Relaxed structures from a DFT study of these cases:
- bis(ethylcyclopentadienyl)ruthenium adsorbed on a full inhibitor layer of trimethoxy(propyl)silane (bound by Si(nPr)(OMe)3 → SiC5H13O2* + CH2O* + ½ H2; 2.0 per nm²) on bare Mo(110)
- the reaction Ru(EtCp)2 → C14H17Ru* + H* (by C-H scission; Ru(EtCp)2 = bis(ethylcyclopentadienyl)ruthenium) at a full inhibitor layer of trimethoxy(propyl)silane (bound by Si(nPr)(OMe)3 → SiC5H13O2* + CH2O* + ½ H2; 2.0 per nm²) on bare Mo(110)
- the reaction [C5H13O2Si]* + Ru(EtCp)2 → EtCp* + [C5H13O2Si]Ru(EtCp)* (Ru(EtCp)2 = bis(ethylcyclopentadienyl)ruthenium) at a full inhibitor layer of trimethoxy(propyl)silane (bound by Si(nPr)(OMe)3 → SiC5H13O2* + CH2O* + ½ H2; 2.0 per nm²) on bare Mo(110)
- bis(ethylcyclopentadienyl)ruthenium adsorbed on a full inhibitor layer of trimethoxy(propyl)silane (bound by Si(nPr)(OMe)3 → SiC5H13O2* + CH2O* + ½ H2; 2.0 per nm²), less one molecule per cell, on bare Mo(110)
- the reaction Ru(EtCp)2 → C14H17Ru* + H* (by C-H scission; Ru(EtCp)2 = bis(ethylcyclopentadienyl)ruthenium) at a full inhibitor layer of trimethoxy(propyl)silane (bound by Si(nPr)(OMe)3 → SiC5H13O2* + CH2O* + ½ H2; 2.0 per nm²), less one molecule per cell, on bare Mo(110)

They can include metastable forms and reference structures, such as a clean host or a free molecule. Learned potentials proposed many of the starting structures, and made any amorphous part.

A slab (C32H63Mo88O9RuSi3), relaxed in r2SCAN+rVV10 with the first 44 atoms held:
196
Lattice="12.9631 0 0 -6.1003 11.8623 0 0 0 30" pbc="T T F"
Mo 6.482 0 6
Mo 9.15 0.539 6
Mo 11.819 1.078 6
Mo 1.525 1.618 6
Mo 4.194 2.157 6
Mo 6.863 2.696 6
Mo 9.532 3.235 6
Mo -0.762 3.774 6
Mo 1.906 4.314 6
Mo 4.575 4.853 6
Mo 7.244 5.392 6
Mo -3.05 5.931 6
Mo -0.381 6.47 6
Mo 2.288 7.01 6
Mo 4.957 7.549 6
Mo 7.625 8.088 6
Mo -2.669 8.627 6
Mo 0 9.166 6
Mo 2.669 9.706 6
Mo 5.338 10.245 6
Mo -4.957 10.784 6
Mo -2.288 11.323 6
Mo 0 0 8.223
Mo 2.669 0.539 8.223
Mo 5.338 1.078 8.223
Mo 8.007 1.618 8.223
Mo 10.676 2.157 8.223
Mo 0.381 2.696 8.223
Mo 3.05 3.235 8.223
Mo 5.719 3.774 8.223
Mo 8.388 4.314 8.223
Mo -1.906 4.853 8.223
Mo 0.763 5.392 8.223
Mo 3.431 5.931 8.223
Mo 6.1 6.47 8.223
Mo 8.769 7.01 8.223
Mo -1.525 7.549 8.223
Mo 1.144 8.088 8.223
Mo 3.813 8.627 8.223
Mo 6.482 9.166 8.223
Mo -3.813 9.706 8.223
Mo -1.144 10.245 8.223
Mo 1.525 10.784 8.223
Mo 4.194 11.323 8.223
Mo 4.196 2.152 10.437
Mo 1.921 4.312 10.446
Mo 7.221 5.4 10.429
Mo -0.38 6.481 10.399
Mo 2.288 6.996 10.446
Mo -2.677 8.629 10.443
Mo 2.653 9.718 10.399
Mo 6.493 0.006 10.453
Mo 9.145 0.538 10.481
Mo 11.811 1.065 10.454
Mo 1.518 1.604 10.466
Mo 6.873 2.708 10.471
Mo 9.538 3.216 10.462
Mo -0.753 3.753 10.458
Mo 4.58 4.862 10.482
Mo 9.906 5.932 10.464
Mo 4.959 7.535 10.457
Mo 7.615 8.083 10.472
Mo 0.009 9.191 10.467
Mo 5.335 10.258 10.484
Mo -4.978 10.799 10.464
Mo -2.284 11.326 10.457
Mo 0.727 5.429 12.549
Mo 3.771 8.593 12.528
Mo -3.823 9.713 12.539
Mo 5.308 1.119 12.556
Mo 10.684 2.147 12.649
Mo 0.429 2.719 12.614
Mo 3.056 3.234 12.587
Mo 8.453 4.324 12.615
Mo -1.851 4.867 12.6
Mo 6.071 6.491 12.637
Mo 8.803 6.961 12.64
Mo -1.509 7.573 12.597
Mo 1.097 8.088 12.606
Mo 4.213 11.281 12.619
Mo 2.69 0.547 12.685
Mo 8.032 1.599 12.688
Mo 5.802 3.798 12.688
Mo 3.439 5.914 12.682
Mo 6.489 9.119 12.675
Mo -1.176 10.176 12.673
Mo 1.509 10.764 12.689
Mo 0.072 0.043 12.758
H 5.783 10.748 13.698
C 1.478 4.131 14.3
O 2.878 4.428 14.281
O -2.777 7.536 14.26
C -2.531 8.939 14.32
O 0.213 10.606 14.372
H -3.526 9.44 14.546
C 1.112 9.547 14.488
H 0.94 5.092 14.591
H 0.592 8.557 14.637
H 3.097 1.308 14.733
O 6.035 7.762 14.664
C 1.138 0.107 14.76
O 10.381 2.421 14.824
Si 9.701 4.005 14.809
O 7.803 1.533 14.928
Si 6.105 1.85 14.851
O 6.053 3.569 14.907
O -1.769 4.868 14.873
Si 4.368 8.337 14.932
C 2.518 0.449 15.112
H 1.248 3.423 15.11
H -1.904 9.192 15.182
H 9.247 0.11 15.279
H 1.841 9.703 15.287
H -0.642 6.498 15.397
H 7.966 7.664 15.362
H -0.624 2.335 15.492
H 5.315 5.361 15.469
H 11.381 0.883 15.748
H 3.551 6.151 15.708
C -5.295 10.954 15.743
C 8.442 0.614 15.816
C 11.351 1.973 15.768
C 6.952 7.609 15.759
O 4.578 9.742 15.839
H 6.695 10.488 15.786
C 5.388 4.362 15.884
C -1.285 5.755 15.874
H 1.557 7.468 16.042
H 4.379 3.991 16.07
C -3.086 11.418 16.117
H 6.802 6.641 16.238
C 3.663 7.113 16.213
H 1.631 11.726 16.166
H 7.886 4.018 16.4
H 8.792 5.493 16.413
H -2.103 6.276 16.374
C 8.905 4.4 16.473
H 6.79 8.409 16.48
C -4.151 10.573 16.529
H -2.081 11.365 16.488
H 5.709 0.258 16.598
C 5.57 1.344 16.597
H -0.702 5.191 16.608
H 8.857 1.155 16.669
H 4.495 1.502 16.708
H 11.08 2.331 16.76
H 5.964 4.386 16.811
C 2.305 7.434 16.838
Ru 1.499 0.768 17.004
H 4.403 6.953 17.013
H -3.953 8.506 16.996
H 0.252 3.453 17.195
C 4.554 9.946 17.236
H 2.299 8.423 17.308
H 1.829 5.397 17.375
H 7.268 2.372 17.531
C -3.998 9.463 17.529
H 3.629 10.458 17.528
H 5.4 10.585 17.518
H 2.887 3.258 17.702
C 6.307 1.936 17.814
C 0.723 2.681 17.78
C 9.493 4.037 17.841
H 4.619 9.011 17.804
H -1.839 9.442 17.773
H 10.556 4.29 17.895
C 1.881 6.379 17.853
H 9.432 2.955 17.998
C 2.122 2.582 18.052
H 5.717 2.76 18.225
H 8.077 9.416 18.167
H 0.898 6.595 18.282
C 0.065 1.606 18.449
C -2.737 9.575 18.381
H 11.967 1.407 18.467
H 7.18 0.091 18.551
H 2.598 6.306 18.675
C 6.542 0.903 18.911
C 2.319 1.444 18.893
H 8.828 5.831 18.856
H -2.667 10.552 18.862
H 7.689 4.489 18.957
C 8.751 4.746 18.97
C 1.046 0.834 19.146
H 5.599 0.453 19.233
H -2.725 8.807 19.157
H 3.267 1.102 19.281
H 6.767 10.994 19.696
H 7.022 1.345 19.787
H 9.152 4.482 19.951
H -4.494 10.88 20.108
C -5.344 11.566 20.077
C 0.452 0.202 21.492
H -0.412 0.87 21.49
H 1.299 0.758 21.897
H 7.101 11.231 22.164

A slab (C18H45Mo88O9Si3), relaxed in r2SCAN+rVV10 with the first 44 atoms held:
163
Lattice="12.9631 0 0 -6.1003 11.8623 0 0 0 27.5" pbc="T T F"
Mo 6.482 0 6
Mo 9.15 0.539 6
Mo 11.819 1.078 6
Mo 1.525 1.618 6
Mo 4.194 2.157 6
Mo 6.863 2.696 6
Mo 9.532 3.235 6
Mo -0.762 3.774 6
Mo 1.906 4.314 6
Mo 4.575 4.853 6
Mo 7.244 5.392 6
Mo -3.05 5.931 6
Mo -0.381 6.47 6
Mo 2.288 7.01 6
Mo 4.957 7.549 6
Mo 7.625 8.088 6
Mo -2.669 8.627 6
Mo 0 9.166 6
Mo 2.669 9.706 6
Mo 5.338 10.245 6
Mo -4.957 10.784 6
Mo -2.288 11.323 6
Mo 0 0 8.223
Mo 2.669 0.539 8.223
Mo 5.338 1.078 8.223
Mo 8.007 1.618 8.223
Mo 10.676 2.157 8.223
Mo 0.381 2.696 8.223
Mo 3.05 3.235 8.223
Mo 5.719 3.774 8.223
Mo 8.388 4.314 8.223
Mo -1.906 4.853 8.223
Mo 0.763 5.392 8.223
Mo 3.431 5.931 8.223
Mo 6.1 6.47 8.223
Mo 8.769 7.01 8.223
Mo -1.525 7.549 8.223
Mo 1.144 8.088 8.223
Mo 3.813 8.627 8.223
Mo 6.482 9.166 8.223
Mo -3.813 9.706 8.223
Mo -1.144 10.245 8.223
Mo 1.525 10.784 8.223
Mo 4.194 11.323 8.223
Mo 4.196 2.175 10.426
Mo 7.222 5.404 10.432
Mo -0.378 6.484 10.399
Mo 2.665 9.706 10.426
Mo -4.992 10.785 10.442
Mo -2.3 11.315 10.437
Mo 0.397 11.86 10.448
Mo 9.149 0.534 10.502
Mo 11.814 1.067 10.47
Mo 1.522 1.619 10.453
Mo 6.878 2.698 10.479
Mo 9.537 3.212 10.473
Mo -0.762 3.759 10.463
Mo 1.916 4.32 10.457
Mo 4.572 4.852 10.473
Mo 9.906 5.935 10.469
Mo 2.301 7.007 10.458
Mo 4.971 7.552 10.456
Mo 7.639 8.102 10.476
Mo -2.665 8.627 10.456
Mo 0.015 9.186 10.468
Mo 5.324 10.242 10.468
Mo 5.245 1.111 12.502
Mo 0.724 5.428 12.548
Mo 6.129 6.44 12.544
Mo 0.018 0.009 12.554
Mo 2.659 0.558 12.592
Mo 0.456 2.715 12.632
Mo 3.043 3.221 12.622
Mo 8.434 4.316 12.622
Mo -1.848 4.874 12.613
Mo -1.5 7.575 12.602
Mo 1.116 8.102 12.61
Mo 3.851 8.618 12.591
Mo -3.816 9.778 12.581
Mo 4.209 11.296 12.643
Mo 7.985 1.609 12.744
Mo 10.669 2.137 12.675
Mo 5.787 3.813 12.696
Mo 3.473 5.935 12.678
Mo 8.803 6.963 12.67
Mo 6.513 9.14 12.731
Mo -1.2 10.196 12.698
Mo 1.496 10.775 12.684
C 1.523 4.184 14.314
O 2.92 4.479 14.28
O -2.784 7.618 14.262
C -2.56 9.029 14.342
O 0.206 10.602 14.356
C 1.114 9.551 14.494
H 0.983 5.165 14.557
H -3.561 9.527 14.59
H 0.607 8.559 14.665
Si 5.834 1.82 14.81
Si 9.672 3.934 14.813
O 10.436 2.372 14.89
O 5.776 3.521 14.896
O -1.844 4.865 14.879
O 6.37 9.012 14.949
O 7.526 1.542 14.986
Si 4.637 9.008 14.957
H 1.296 3.539 15.171
H -1.934 9.275 15.206
H 1.842 9.742 15.282
H 9.001 0.233 15.538
H -0.691 6.452 15.471
H 7.859 7.692 15.492
H 11.854 1.056 15.55
H -0.63 2.767 15.634
H 2.191 7.36 15.64
H 6.038 5.355 15.731
O 4.293 10.491 15.679
C 11.509 2.064 15.782
C 5.495 4.434 15.948
C -1.348 5.702 15.917
H 4.611 6.78 15.905
C 7.286 8.519 15.921
C 8.14 0.723 15.982
H 4.424 4.627 15.978
H 5.148 0.033 16.243
H 3.921 1.262 16.195
H 7.97 9.323 16.204
C 4.997 1.115 16.347
C 4.207 7.719 16.289
H 1.34 11.826 16.34
H 7.864 3.698 16.37
H 8.533 5.297 16.431
H -2.165 6.215 16.428
C 8.811 4.234 16.468
H -0.78 5.096 16.63
C 2.72 7.526 16.586
H 8.457 1.352 16.819
H 11.163 2.119 16.816
H 6.751 8.173 16.806
H 5.838 4.037 16.902
H 2.304 8.444 17.017
C 4.712 10.777 17
H 2.718 5.41 17.053
H 5.805 10.805 17.077
H 4.736 7.922 17.229
H 4.326 11.757 17.284
C 2.431 6.356 17.52
H 4.328 10.038 17.711
C 5.409 1.572 17.756
H 6.472 1.832 17.79
C 9.418 3.913 17.838
H 1.366 6.294 17.762
H 9.575 2.834 17.932
H 4.868 2.486 18.014
H 10.405 4.372 17.951
H 2.983 6.447 18.459
H -0.413 11.459 18.604
H 4.067 0.253 18.833
C 5.128 0.512 18.816
H 7.528 3.906 18.899
H 8.363 5.457 18.935
C 8.512 4.375 18.975
H 5.409 0.855 19.814
H 8.928 4.127 19.954

A slab (C18H45Mo88O9Si3), relaxed in r2SCAN+rVV10 with the first 44 atoms held:
163
Lattice="12.9631 0 0 -6.1003 11.8623 0 0 0 27.5" pbc="T T F"
Mo 6.482 0 6
Mo 9.15 0.539 6
Mo 11.819 1.078 6
Mo 1.525 1.618 6
Mo 4.194 2.157 6
Mo 6.863 2.696 6
Mo 9.532 3.235 6
Mo -0.762 3.774 6
Mo 1.906 4.314 6
Mo 4.575 4.853 6
Mo 7.244 5.392 6
Mo -3.05 5.931 6
Mo -0.381 6.47 6
Mo 2.288 7.01 6
Mo 4.957 7.549 6
Mo 7.625 8.088 6
Mo -2.669 8.627 6
Mo 0 9.166 6
Mo 2.669 9.706 6
Mo 5.338 10.245 6
Mo -4.957 10.784 6
Mo -2.288 11.323 6
Mo 0 0 8.223
Mo 2.669 0.539 8.223
Mo 5.338 1.078 8.223
Mo 8.007 1.618 8.223
Mo 10.676 2.157 8.223
Mo 0.381 2.696 8.223
Mo 3.05 3.235 8.223
Mo 5.719 3.774 8.223
Mo 8.388 4.314 8.223
Mo -1.906 4.853 8.223
Mo 0.763 5.392 8.223
Mo 3.431 5.931 8.223
Mo 6.1 6.47 8.223
Mo 8.769 7.01 8.223
Mo -1.525 7.549 8.223
Mo 1.144 8.088 8.223
Mo 3.813 8.627 8.223
Mo 6.482 9.166 8.223
Mo -3.813 9.706 8.223
Mo -1.144 10.245 8.223
Mo 1.525 10.784 8.223
Mo 4.194 11.323 8.223
Mo 1.496 1.627 10.435
Mo 9.535 3.228 10.447
Mo 4.557 4.847 10.44
Mo -0.357 6.479 10.441
Mo 2.263 7.035 10.417
Mo 4.993 7.533 10.434
Mo 7.653 8.07 10.442
Mo 5.326 10.254 10.449
Mo -4.987 10.792 10.447
Mo 6.462 0.015 10.471
Mo 9.149 0.527 10.471
Mo 11.803 1.063 10.474
Mo 4.194 2.171 10.518
Mo 6.883 2.697 10.473
Mo -0.76 3.782 10.451
Mo 1.913 4.312 10.466
Mo 7.238 5.385 10.473
Mo -3.042 5.939 10.459
Mo -2.656 8.633 10.471
Mo -0.01 9.167 10.463
Mo 2.67 9.722 10.456
Mo -2.28 11.313 10.467
Mo -1.837 4.818 12.541
Mo 3.393 5.985 12.538
Mo 2.608 0.586 12.64
Mo 5.395 1.019 12.637
Mo 8.025 1.641 12.637
Mo 10.687 2.117 12.559
Mo 0.388 2.686 12.59
Mo 8.495 4.382 12.636
Mo 0.771 5.41 12.57
Mo 6.095 6.449 12.636
Mo 8.788 7.005 12.631
Mo -1.467 7.555 12.63
Mo 1.146 8.13 12.624
Mo 3.846 8.588 12.554
Mo 6.474 9.118 12.621
Mo -3.852 9.777 12.603
Mo 1.544 10.742 12.581
Mo 6.85 11.839 12.641
Mo 3.038 3.204 12.691
Mo -1.229 10.246 12.723
Mo 4.201 11.326 12.731
Mo 5.801 3.751 12.775
O 4.278 3.943 14.228
O -2.789 7.574 14.24
C 4.573 5.326 14.295
C -2.606 8.985 14.349
C 2.477 9.328 14.303
O 2.707 10.735 14.3
H 3.582 5.872 14.536
H 3.463 8.835 14.548
H -3.607 9.431 14.645
O -1.067 11.743 14.676
O 8.58 4.438 14.829
O 7.923 1.842 14.905
Si 7.21 3.398 14.89
Si 3.456 0.59 15.049
H 1.824 9.027 15.135
H 5.173 5.545 15.178
H -1.949 9.218 15.192
Si 6.088 9.172 15.163
H 9.799 1.082 15.262
H 0.85 11.335 15.323
O 5.507 10.747 15.387
H 10.472 3.929 15.517
H -2.902 5.665 15.526
C 9.678 4.66 15.712
H 4.167 7.59 15.708
C 8.931 1.42 15.831
H 8.076 7.18 15.797
C -0.141 11.462 15.75
O 3.989 1.94 15.886
H 2.169 2.961 15.981
O 7.503 9.165 16.088
H 5.733 7.049 16.197
C 5.075 7.93 16.21
H -0.459 10.549 16.259
H 5.953 0.436 16.449
H 8.542 0.592 16.422
H -3.315 10.387 16.396
H -5.39 11.593 16.388
H 9.221 2.234 16.493
C 3.115 2.845 16.527
H 5.439 3.768 16.503
C -3.268 11.465 16.547
H 3.581 3.832 16.572
C 6.523 3.8 16.605
C 8.085 7.972 16.56
H 11.45 0.451 16.707
H 9.337 4.582 16.748
C 5.137 11.242 16.67
H 6.784 4.855 16.777
H -3.835 8.168 16.822
H 4.07 11.078 16.836
C 1.476 0.057 17.089
H 1.406 1.145 17.132
H -2.498 11.649 17.31
H 2.899 2.52 17.55
H 7.569 7.599 17.455
H 5.702 10.752 17.462
H 6.686 1.92 17.655
C 4.734 8.208 17.677
H 3.985 9.001 17.744
C 6.901 2.976 17.84
H 3.296 6.598 17.869
H 7.975 3.037 18.039
H 5.616 8.579 18.212
H 4.936 6.148 18.323
C 4.201 6.956 18.367
H -4.926 10.258 18.441
C -4.889 11.349 18.477
H 5.064 3.385 18.914
H -5.831 11.707 18.898
C 6.143 3.433 19.08
H -4.091 11.634 19.17
H 6.393 4.467 19.33
H 3.96 7.135 19.417
H 6.38 2.813 19.948

A slab (C32H63Mo88O9RuSi3), relaxed in r2SCAN+rVV10 with the first 44 atoms held:
196
Lattice="12.9631 0 0 -6.1003 11.8623 0 0 0 30" pbc="T T F"
Mo 6.482 0 6
Mo 9.15 0.539 6
Mo 11.819 1.078 6
Mo 1.525 1.618 6
Mo 4.194 2.157 6
Mo 6.863 2.696 6
Mo 9.532 3.235 6
Mo -0.762 3.774 6
Mo 1.906 4.314 6
Mo 4.575 4.853 6
Mo 7.244 5.392 6
Mo -3.05 5.931 6
Mo -0.381 6.47 6
Mo 2.288 7.01 6
Mo 4.957 7.549 6
Mo 7.625 8.088 6
Mo -2.669 8.627 6
Mo 0 9.166 6
Mo 2.669 9.706 6
Mo 5.338 10.245 6
Mo -4.957 10.784 6
Mo -2.288 11.323 6
Mo 0 0 8.223
Mo 2.669 0.539 8.223
Mo 5.338 1.078 8.223
Mo 8.007 1.618 8.223
Mo 10.676 2.157 8.223
Mo 0.381 2.696 8.223
Mo 3.05 3.235 8.223
Mo 5.719 3.774 8.223
Mo 8.388 4.314 8.223
Mo -1.906 4.853 8.223
Mo 0.763 5.392 8.223
Mo 3.431 5.931 8.223
Mo 6.1 6.47 8.223
Mo 8.769 7.01 8.223
Mo -1.525 7.549 8.223
Mo 1.144 8.088 8.223
Mo 3.813 8.627 8.223
Mo 6.482 9.166 8.223
Mo -3.813 9.706 8.223
Mo -1.144 10.245 8.223
Mo 1.525 10.784 8.223
Mo 4.194 11.323 8.223
Mo 6.456 0.017 10.445
Mo 1.517 1.642 10.421
Mo 1.922 4.289 10.445
Mo 4.564 4.843 10.423
Mo 2.275 7.033 10.449
Mo 4.996 7.528 10.432
Mo -2.671 8.646 10.425
Mo -5.004 10.812 10.431
Mo -2.282 11.319 10.446
Mo 9.163 0.529 10.469
Mo 11.819 1.075 10.465
Mo 4.202 2.165 10.505
Mo 6.896 2.69 10.464
Mo 9.534 3.239 10.45
Mo -0.765 3.783 10.463
Mo 7.242 5.372 10.467
Mo -3.053 5.955 10.467
Mo -0.348 6.468 10.491
Mo 7.617 8.088 10.46
Mo -0.022 9.149 10.479
Mo 2.635 9.7 10.455
Mo 5.306 10.212 10.477
Mo 3.437 5.955 12.521
Mo -3.859 9.804 12.513
Mo 1.461 10.778 12.504
Mo 6.825 11.817 12.543
Mo 2.673 0.565 12.628
Mo 5.373 1.011 12.629
Mo 8.029 1.631 12.63
Mo 10.675 2.149 12.614
Mo 8.465 4.38 12.637
Mo 6.087 6.418 12.617
Mo 8.78 7.005 12.575
Mo 0.475 2.689 12.695
Mo 3.088 3.189 12.664
Mo 5.766 3.734 12.738
Mo -1.821 4.777 12.661
Mo 0.833 5.375 12.68
Mo -1.472 7.502 12.704
Mo 1.171 8.062 12.74
Mo 3.842 8.563 12.728
Mo 6.536 9.137 12.651
Mo -1.227 10.232 12.673
Mo 4.149 11.29 12.674
O -3.016 7.775 14.172
C -2.703 9.15 14.245
O 2.639 10.668 14.199
O 4.298 3.855 14.27
C 4.584 5.233 14.29
C 2.553 9.25 14.41
H 3.597 5.788 14.503
H 1.422 8.964 14.455
H -3.671 9.711 14.506
C -1.005 2.065 14.576
C -1.72 3.37 14.572
Ru -0.379 6.507 14.566
O -1.055 11.675 14.735
Si 7.121 3.289 14.827
H 11.489 1.133 14.894
O 7.879 1.756 14.89
C 0.372 2.298 14.931
O 8.542 4.256 14.888
C -0.668 4.405 14.891
O 6.625 8.368 14.857
C 0.616 3.684 15.035
Si 4.968 8.795 15.009
Si 3.433 0.433 15.102
H 10.323 3.466 15.128
H -2.065 9.36 15.101
H 5.188 5.492 15.156
H 1.038 1.532 15.285
H 9.439 0.545 15.39
H 0.842 11.23 15.419
H 9.715 5.819 15.484
H 7.973 6.153 15.473
H 2.732 9.072 15.486
H -0.212 8.925 15.573
O 5.083 10.374 15.584
C 8.732 5.402 15.706
H 2.634 3.75 15.767
H -0.963 4.985 15.82
H 1.781 5.298 15.83
H 8.463 8.187 15.757
C -0.117 11.545 15.825
C 8.825 1.303 15.863
O 3.75 1.788 16.039
C 1.671 4.218 15.966
C 7.464 8.538 16
H 3.562 7.087 16.107
H 9.443 2.128 16.223
C -0.283 8.022 16.167
H 6.098 0.652 16.311
H 7.488 9.585 16.283
H 5.247 6.853 16.426
C 4.462 7.619 16.436
H -3.381 10.147 16.369
H -5.468 11.434 16.442
H 5.335 3.415 16.497
C 6.384 3.695 16.517
H -2.504 7.789 16.472
H -0.487 10.807 16.539
H 6.387 4.792 16.566
C -3.319 11.214 16.561
H 8.297 0.854 16.706
H 8.675 5.127 16.763
C -1.503 7.597 16.823
H 7.069 7.947 16.833
H 11.184 0.095 16.87
H 1.836 7.802 16.867
C 4.822 10.895 16.871
C 0.791 7.599 17.034
H 3.764 10.8 17.137
C -4.66 11.674 17.143
H 1.401 0.899 17.235
H -2.557 11.299 17.347
C 3.863 1.916 17.442
C 1.23 3.925 17.405
H 1.165 2.85 17.576
H 0.252 4.361 17.616
H 5.422 10.404 17.639
H 3.835 2.978 17.69
H 8.17 3.289 17.699
H 4.806 1.502 17.812
C 7.084 3.172 17.778
H 6.915 2.096 17.879
C 4.268 8.005 17.908
H 3.051 1.435 17.986
C -1.173 6.918 17.986
H 3.48 8.756 18.018
H 1.935 4.343 18.126
C 0.249 6.933 18.114
H 8.989 7.053 18.147
H 5.18 8.459 18.308
H 3.003 6.313 18.362
H -2.311 5.201 18.547
H -4.96 9.97 18.464
C -4.932 11.062 18.513
H 4.711 6.034 18.687
C 3.914 6.779 18.741
C -2.117 6.221 18.915
H 0.797 6.471 18.925
H 7.086 11.41 18.937
C 6.612 3.879 19.043
H 6.824 4.95 18.983
C -3.448 6.945 19.098
H 5.535 3.764 19.183
H -4.135 11.329 19.212
H -3.289 7.949 19.498
H 8.859 6.401 19.782
H 3.756 7.032 19.792
H 7.113 3.489 19.932
H -1.632 6.092 19.887

A slab (C26H48Mo88O6RuSi2), relaxed in r2SCAN+rVV10 with the first 44 atoms held:
171
Lattice="12.9631 0 0 -6.1003 11.8623 0 0 0 27.5" pbc="T T F"
Mo 6.482 0 6
Mo 9.15 0.539 6
Mo 11.819 1.078 6
Mo 1.525 1.618 6
Mo 4.194 2.157 6
Mo 6.863 2.696 6
Mo 9.532 3.235 6
Mo -0.762 3.774 6
Mo 1.906 4.314 6
Mo 4.575 4.853 6
Mo 7.244 5.392 6
Mo -3.05 5.931 6
Mo -0.381 6.47 6
Mo 2.288 7.01 6
Mo 4.957 7.549 6
Mo 7.625 8.088 6
Mo -2.669 8.627 6
Mo 0 9.166 6
Mo 2.669 9.706 6
Mo 5.338 10.245 6
Mo -4.957 10.784 6
Mo -2.288 11.323 6
Mo 0 0 8.223
Mo 2.669 0.539 8.223
Mo 5.338 1.078 8.223
Mo 8.007 1.618 8.223
Mo 10.676 2.157 8.223
Mo 0.381 2.696 8.223
Mo 3.05 3.235 8.223
Mo 5.719 3.774 8.223
Mo 8.388 4.314 8.223
Mo -1.906 4.853 8.223
Mo 0.763 5.392 8.223
Mo 3.431 5.931 8.223
Mo 6.1 6.47 8.223
Mo 8.769 7.01 8.223
Mo -1.525 7.549 8.223
Mo 1.144 8.088 8.223
Mo 3.813 8.627 8.223
Mo 6.482 9.166 8.223
Mo -3.813 9.706 8.223
Mo -1.144 10.245 8.223
Mo 1.525 10.784 8.223
Mo 4.194 11.323 8.223
Mo 11.825 1.091 10.434
Mo 4.191 2.154 10.436
Mo 7.204 5.404 10.436
Mo -0.397 6.482 10.408
Mo -2.656 8.635 10.426
Mo 9.154 0.543 10.487
Mo 1.52 1.605 10.468
Mo 6.876 2.699 10.476
Mo 9.534 3.229 10.483
Mo -0.763 3.763 10.464
Mo 1.91 4.305 10.454
Mo 4.563 4.847 10.465
Mo 9.892 5.924 10.452
Mo 2.292 6.994 10.453
Mo 4.956 7.565 10.477
Mo 7.648 8.098 10.456
Mo 0.012 9.189 10.465
Mo 2.688 9.686 10.454
Mo 5.344 10.271 10.453
Mo -4.963 10.773 10.497
Mo -2.3 11.316 10.467
Mo 0.407 11.858 10.458
Mo -1.527 7.581 12.525
Mo 5.278 1.122 12.552
Mo 0.424 2.726 12.631
Mo 3.03 3.198 12.627
Mo 8.433 4.318 12.64
Mo 0.721 5.419 12.556
Mo 6.096 6.455 12.557
Mo 8.771 7.003 12.576
Mo 1.115 8.08 12.595
Mo 3.822 8.622 12.557
Mo -1.135 10.193 12.638
Mo 4.206 11.321 12.56
Mo -0.013 0.033 12.654
Mo 2.667 0.505 12.652
Mo 7.991 1.617 12.733
Mo 10.694 2.159 12.657
Mo 5.763 3.799 12.651
Mo -1.874 4.91 12.654
Mo 3.458 5.916 12.651
Mo -3.774 9.657 12.664
Mo 1.536 10.773 12.703
Mo 6.499 9.214 12.766
H 5.637 8.358 14.203
C 1.506 4.195 14.326
O 2.905 4.476 14.268
O 0.228 10.53 14.375
C 1.153 9.485 14.479
H 0.978 5.187 14.561
H 0.658 8.481 14.637
Ru -5.206 10.501 14.702
O 10.396 2.395 14.844
O 5.8 3.642 14.811
Si 5.91 1.942 14.86
Si 9.643 3.965 14.871
O -1.802 4.831 14.906
H 3.525 0.155 14.955
O 7.612 1.608 14.983
C 6.236 8.992 15.075
H 1.269 3.588 15.209
H -0.786 6.575 15.266
H -2.036 9.13 15.326
H 1.884 9.646 15.276
H 11.786 1.018 15.399
H 1.236 1.505 15.439
H 6.707 5.352 15.446
H 9.056 0.25 15.5
H 7.651 7.314 15.539
C -3.441 11.643 15.501
H -2.521 6.645 15.624
H 4.478 10.309 15.615
C 5.88 4.711 15.746
H 4.946 5.275 15.714
C -1.63 6.014 15.678
C 1.463 0.517 15.802
C 11.326 1.914 15.814
C 8.152 0.681 15.93
C 6.818 7.907 15.891
C 5.137 9.508 15.927
H -0.87 2.669 16.014
H 1.336 11.745 16.133
H 3.269 2.284 16.155
C -3.476 10.409 16.239
C -2.446 9.33 16.325
C 5.27 1.596 16.609
H -2.966 8.42 16.638
H 5.112 0.52 16.724
H 10.806 1.665 16.744
H 8.142 3.369 16.67
C 9.045 3.989 16.69
H -1.42 5.744 16.717
C -5.408 11.609 16.706
H 6.055 4.325 16.751
H 8.398 1.202 16.86
H -0.657 10.412 16.912
C 3.983 2.338 16.982
H 8.088 5.917 16.952
C -4.696 10.407 16.959
H 12.694 0 17.12
H 4.186 3.403 17.108
C 6.154 7.82 17.074
C 5.108 8.825 17.11
H 9.786 3.399 17.245
H 6.067 1.853 17.323
C -1.3 9.619 17.295
H 2.552 10.015 17.309
H -0.678 8.728 17.418
C 8.746 5.248 17.505
H 7.918 9.593 17.574
H 9.662 5.813 17.687
H 6.374 7.143 17.892
H 3.763 11.129 17.944
C 3.236 10.192 18.141
H 3.104 0.736 18.151
C 3.351 1.794 18.258
C 4.216 9.039 18.291
H -1.67 9.916 18.279
H 2.432 2.328 18.511
H 3.665 8.111 18.49
H 7.164 4.383 18.724
C 8.113 4.91 18.852
H 2.637 10.323 19.043
H 4.04 1.892 19.101
H 4.838 9.197 19.181
H 8.769 4.261 19.437
H 7.921 5.809 19.443
